Relaxed crystal structures

W2Te3 (P4/nmm), relaxed in r2SCAN+rVV10:
{"group": "P4/nmm", "origin": 2, "cell": {"a": 3.149, "c": 26.163}, "sites": [["W", "2c", 0.25, 0.25, 0.0298], ["W", "2c", 0.25, 0.25, 0.9105], ["Te", "2c", 0.25, 0.25, 0.1558], ["Te", "2c", 0.25, 0.25, 0.4267], ["Te", "2c", 0.25, 0.25, 0.7185]]}

W2Te3 (P21/m), relaxed in r2SCAN+rVV10:
{"group": "P2_1/m", "cell": {"a": 7.743, "b": 3.531, "c": 10.392, "beta": 117.24}, "sites": [["W", "2e", 0.3489, 0.25, -0.0416], ["W", "2e", 0.1147, 0.25, 0.6179], ["Te", "2e", 0.5826, 0.25, 0.826], ["Te", "2e", 0.9505, 0.25, 0.1914], ["Te", "2e", 0.7263, 0.25, 0.4924]]}

W2S3 (P21/m), no spin, relaxed in r2SCAN+rVV10:
{"group": "P2_1/m", "cell": {"a": 6.092, "b": 3.198, "c": 8.638, "beta": 102.77}, "sites": [["W", "2e", 0.3145, 0.25, 0.0128], ["W", "2e", 0.1084, 0.25, 0.6184], ["S", "2e", 0.502, 0.25, 0.8009], ["S", "2e", 0.9731, 0.25, 0.1576], ["S", "2e", 0.7193, 0.25, 0.5165]]}

W2Te3 (Cm), relaxed in r2SCAN+rVV10:
{"group": "Cm", "cell": {"a": 185.325, "b": 3.426, "c": 6.316, "beta": 90.54}, "sites": [["W", "2a", 0.0006, 0, 0.82], ["W", "2a", 0.4996, 0, 0.1767], ["Te", "2a", 0.5113, 0, 0.9231], ["Te", "2a", 0.008, 0, 0.4297], ["Te", "2a", 0.9889, 0, 0.0749], ["Te", "2a", 0.4921, 0, 0.5668], ["W", "2a", 0.5397, 0, 0.7438], ["W", "2a", 0.0387, 0, 0.387], ["Te", "2a", 0.0505, 0, 0.6472], ["Te", "2a", 0.5472, 0, 0.1383], ["Te", "2a", 0.528, 0, 0.4825], ["Te", "2a", 0.0313, 0, 0.9927], ["W", "2a", 0.0789, 0, 0.8428], ["W", "2a", 0.5779, 0, 0.199], ["Te", "2a", 0.5896, 0, 0.9453], ["Te", "2a", 0.0863, 0, 0.4524], ["Te", "2a", 0.0671, 0, 0.0976], ["Te", "2a", 0.5704, 0, 0.5893], ["W", "2a", 0.6181, 0, 0.7638], ["W", "2a", 0.117, 0, 0.4071], ["Te", "2a", 0.1288, 0, 0.6672], ["Te", "2a", 0.6255, 0, 0.1583], ["Te", "2a", 0.6063, 0, 0.5026], ["Te", "2a", 0.1096, 0, 1.0127], ["W", "2a", 0.1572, 0, 0.8629], ["W", "2a", 0.6562, 0, 0.2191], ["Te", "2a", 0.668, 0, 0.9654], ["Te", "2a", 0.1647, 0, 0.4725], ["Te", "2a", 0.1455, 0, 0.1177], ["Te", "2a", 0.6488, 0, 0.6093], ["W", "2a", 0.6964, 0, 0.7842], ["W", "2a", 0.1954, 0, 0.4274], ["Te", "2a", 0.2071, 0, 0.6876], ["Te", "2a", 0.7038, 0, 0.1787], ["Te", "2a", 0.6846, 0, 0.5229], ["Te", "2a", 0.1879, 0, 1.0331], ["W", "2a", 0.2356, 0, 0.8859], ["W", "2a", 0.7345, 0, 0.242], ["Te", "2a", 0.7463, 0, 0.9871], ["Te", "2a", 0.243, 0, 0.4959], ["Te", "2a", 0.2238, 0, 0.1408], ["Te", "2a", 0.7271, 0, 0.632], ["W", "2a", 0.7748, 0, 0.7029], ["W", "2a", 0.2737, 0, 0.3462], ["Te", "2a", 0.2855, 0, 0.6062], ["Te", "2a", 0.7822, 0, 0.0977], ["Te", "2a", 0.763, 0, 0.4429], ["Te", "2a", 0.2663, 0, 0.9514], ["W", "2a", 0.3139, 0, 0.8045], ["W", "2a", 0.8129, 0, 0.1607], ["Te", "2a", 0.8247, 0, 0.907], ["Te", "2a", 0.3214, 0, 0.4141], ["Te", "2a", 0.3022, 0, 0.0592], ["Te", "2a", 0.8055, 0, 0.551], ["W", "2a", 0.8531, 0, 0.7247], ["W", "2a", 0.3521, 0, 0.368], ["Te", "2a", 0.3638, 0, 0.6295], ["Te", "2a", 0.8605, 0, 0.1188], ["Te", "2a", 0.8413, 0, 0.4633], ["Te", "2a", 0.3446, 0, 0.9739], ["W", "2a", 0.3922, 0, 0.9348], ["W", "2a", 0.8912, 0, 0.2915], ["Te", "2a", 0.9029, 0, 0.0366], ["Te", "2a", 0.3997, 0, 0.5447], ["Te", "2a", 0.3805, 0, 0.1885], ["Te", "2a", 0.8838, 0, 0.6818], ["Te", "2a", 0.4208, 0, 0.2989], ["Te", "2a", 0.4208, 0, 0.7984], ["W", "2a", 0.9296, 0, 0.051], ["W", "2a", 0.9296, 0, 0.5515], ["W", "2a", 0.4377, 0, 0.3035], ["W", "2a", 0.4377, 0, 0.8036], ["W", "2a", 0.9459, 0, 0.0557], ["W", "2a", 0.9459, 0, 0.5557], ["W", "2a", 0.4541, 0, 0.3078], ["W", "2a", 0.4541, 0, 0.808], ["W", "2a", 0.9622, 0, 0.0604], ["W", "2a", 0.9622, 0, 0.5599], ["Te", "2a", 0.471, 0, 0.313], ["Te", "2a", 0.471, 0, 0.8126]]}

WTe (P63/m), no spin, relaxed in r2SCAN+rVV10:
{"group": "P6_3/m", "cell": {"a": 9.144, "c": 4.52}, "sites": [["W", "6h", 0.1353, 0.1891, 0.25], ["Te", "6h", 0.4025, 0.1153, 0.25]]}

W2Te3 (P-1), relaxed in r2SCAN+rVV10:
{"group": "P-1", "cell": {"a": 9.212, "b": 14.409, "c": 16.607, "alpha": 86.84, "beta": 81.01, "gamma": 76.63}, "sites": [["W", "2i", 0.8558, 0.9817, 0.0058], ["W", "2i", 0.1888, 0.8156, 0.0053], ["W", "2i", 0.5221, 0.6488, 0.0061], ["W", "2i", 0.8554, 0.4821, 0.0059], ["W", "2i", 0.1889, 0.3154, 0.0061], ["W", "2i", 0.523, 0.148, 0.0057], ["Te", "2i", 0.0234, 0.9276, 0.1271], ["Te", "2i", 0.356, 0.762, 0.1269], ["Te", "2i", 0.6898, 0.5945, 0.1275], ["Te", "2i", 0.0227, 0.4279, 0.1276], ["Te", "2i", 0.3572, 0.2601, 0.1268], ["Te", "2i", 0.6898, 0.094, 0.1275], ["Te", "2i", 0.0358, 0.1823, 0.0912], ["Te", "2i", 0.369, 0.0157, 0.0907], ["Te", "2i", 0.7025, 0.8487, 0.0908], ["Te", "2i", 0.0365, 0.6826, 0.0898], ["Te", "2i", 0.3691, 0.5156, 0.0908], ["Te", "2i", 0.7019, 0.3491, 0.0904], ["W", "2i", 0.164, 0.3912, 0.5014], ["W", "2i", 0.6641, 0.3913, 0.5012], ["W", "2i", 0.0831, 0.5536, 0.58], ["W", "2i", 0.5828, 0.5541, 0.58], ["W", "2i", 0.1279, 0.5551, 0.4187], ["W", "2i", 0.6281, 0.5548, 0.4186], ["Te", "2i", 0.0413, 0.7329, 0.4975], ["Te", "2i", 0.5414, 0.733, 0.4969], ["Te", "2i", 0.1184, 0.3815, 0.674], ["Te", "2i", 0.6192, 0.383, 0.6735], ["Te", "2i", 0.2152, 0.3851, 0.3293], ["Te", "2i", 0.715, 0.384, 0.3287]]}

W2Te3 (C2/m), relaxed in r2SCAN+rVV10:
{"group": "C2/m", "cell": {"a": 19.347, "b": 11.059, "c": 7.57, "beta": 105.38}, "sites": [["W", "4i", 0.1529, 0, 0.0249], ["W", "8j", 0.0708, 0.1982, 0.0053], ["W", "4i", 0.4277, 0, -0.0014], ["W", "8j", 0.2869, 0.1395, 0.0048], ["Te", "4i", 0.0545, 0, 0.228], ["Te", "4i", 0.365, 0, 0.2772], ["Te", "4i", 0.6947, 0, 0.2706], ["Te", "8j", 0.203, 0.1857, 0.2574], ["Te", "8j", 0.8549, 0.1679, 0.2445], ["Te", "8j", 0.0252, 0.3428, 0.2443]]}

W3Te2 (P21/m), no spin, relaxed in r2SCAN+rVV10:
{"group": "P2_1/m", "cell": {"a": 6.89, "b": 3.297, "c": 10.152, "beta": 76.34}, "sites": [["W", "2e", 0.1461, 0.25, 0.0491], ["W", "2e", 0.4174, 0.75, 0.1217], ["W", "2e", 0.7437, 0.25, 0.147], ["Te", "2e", 0.9698, 0.75, 0.2863], ["Te", "2e", 0.4101, 0.25, 0.3497]]}

W2Te3 (R-3), relaxed in r2SCAN+rVV10:
{"group": "R-3", "cell": {"a": 10.309, "c": 12.389}, "sites": [["W", "18f", 0.0077, 0.1559, 0.4102], ["Te", "18f", 0.3269, 0.3032, 0.4133], ["Te", "6c", 0, 0, 0.2329], ["Te", "3a", 0, 0, 0]]}

W2Te3 (P-31c), relaxed in r2SCAN+rVV10:
{"group": "P-31c", "cell": {"a": 10.308, "c": 8.883}, "sites": [["W", "12i", 0.0011, 0.1519, 0.625], ["Te", "2c", "1/3", "2/3", 0.25], ["Te", "4f", "1/3", "2/3", 0.5892], ["Te", "12i", 0.0037, 0.3238, 0.875]]}

W2Te3 (P-1), relaxed in r2SCAN+rVV10:
{"group": "P-1", "cell": {"a": 7.071, "b": 7.11, "c": 16.27, "alpha": 97.96, "beta": 98.29, "gamma": 93.54}, "sites": [["W", "2i", 0.0094, 0.2061, 0.2551], ["W", "2i", 0.0425, 0.1522, 0.8364], ["W", "2i", 0.079, 0.9379, 0.6112], ["W", "2i", 0.1417, 0.2939, 0.7036], ["W", "2i", 0.2022, 0.9242, 0.312], ["W", "2i", 0.3271, 0.0064, 0.7592], ["Te", "2i", 0.1022, 0.3394, -0.002], ["Te", "2i", 0.1007, 0.7516, 0.4462], ["Te", "2i", 0.1669, 0.5636, 0.2215], ["Te", "2i", 0.218, 0.8579, 0.9013], ["Te", "2i", 0.2623, 0.282, 0.4051], ["Te", "2i", 0.2983, 0.0564, 0.166], ["Te", "2i", 0.2909, 0.6497, 0.6663], ["Te", "2i", 0.3956, 0.3683, 0.8502], ["Te", "2i", 0.4229, 0.1428, 0.6141]]}

W3Te4 (R-3), no spin, relaxed in r2SCAN+rVV10:
{"group": "R-3", "cell": {"a": 10.297, "c": 11.752}, "sites": [["W", "18f", 0.0144, 0.156, 0.4033], ["Te", "18f", 0.3298, 0.2973, 0.4132], ["Te", "6c", 0, 0, 0.2088]]}
